Relaxed crystal structures

CsNb3O8 (P21/m), relaxed in r2SCAN:
{"group": "P2_1/m", "cell": {"a": 5.333, "b": 8.996, "c": 8.462, "beta": 98.6}, "sites": [["Cs", "2e", 0.0553, 0.25, 0.42], ["Nb", "2e", 0.0699, 0.25, 0.9058], ["Nb", "4f", 0.4342, 0.5535, 0.177], ["O", "2e", 0.4048, 0.25, 0.7574], ["O", "2e", 0.8355, 0.25, 0.0327], ["O", "4f", 0.1121, 0.5981, 0.2385], ["O", "4f", 0.3122, 0.0868, 0.995], ["O", "4f", 0.4226, 0.5638, 0.6754]]}
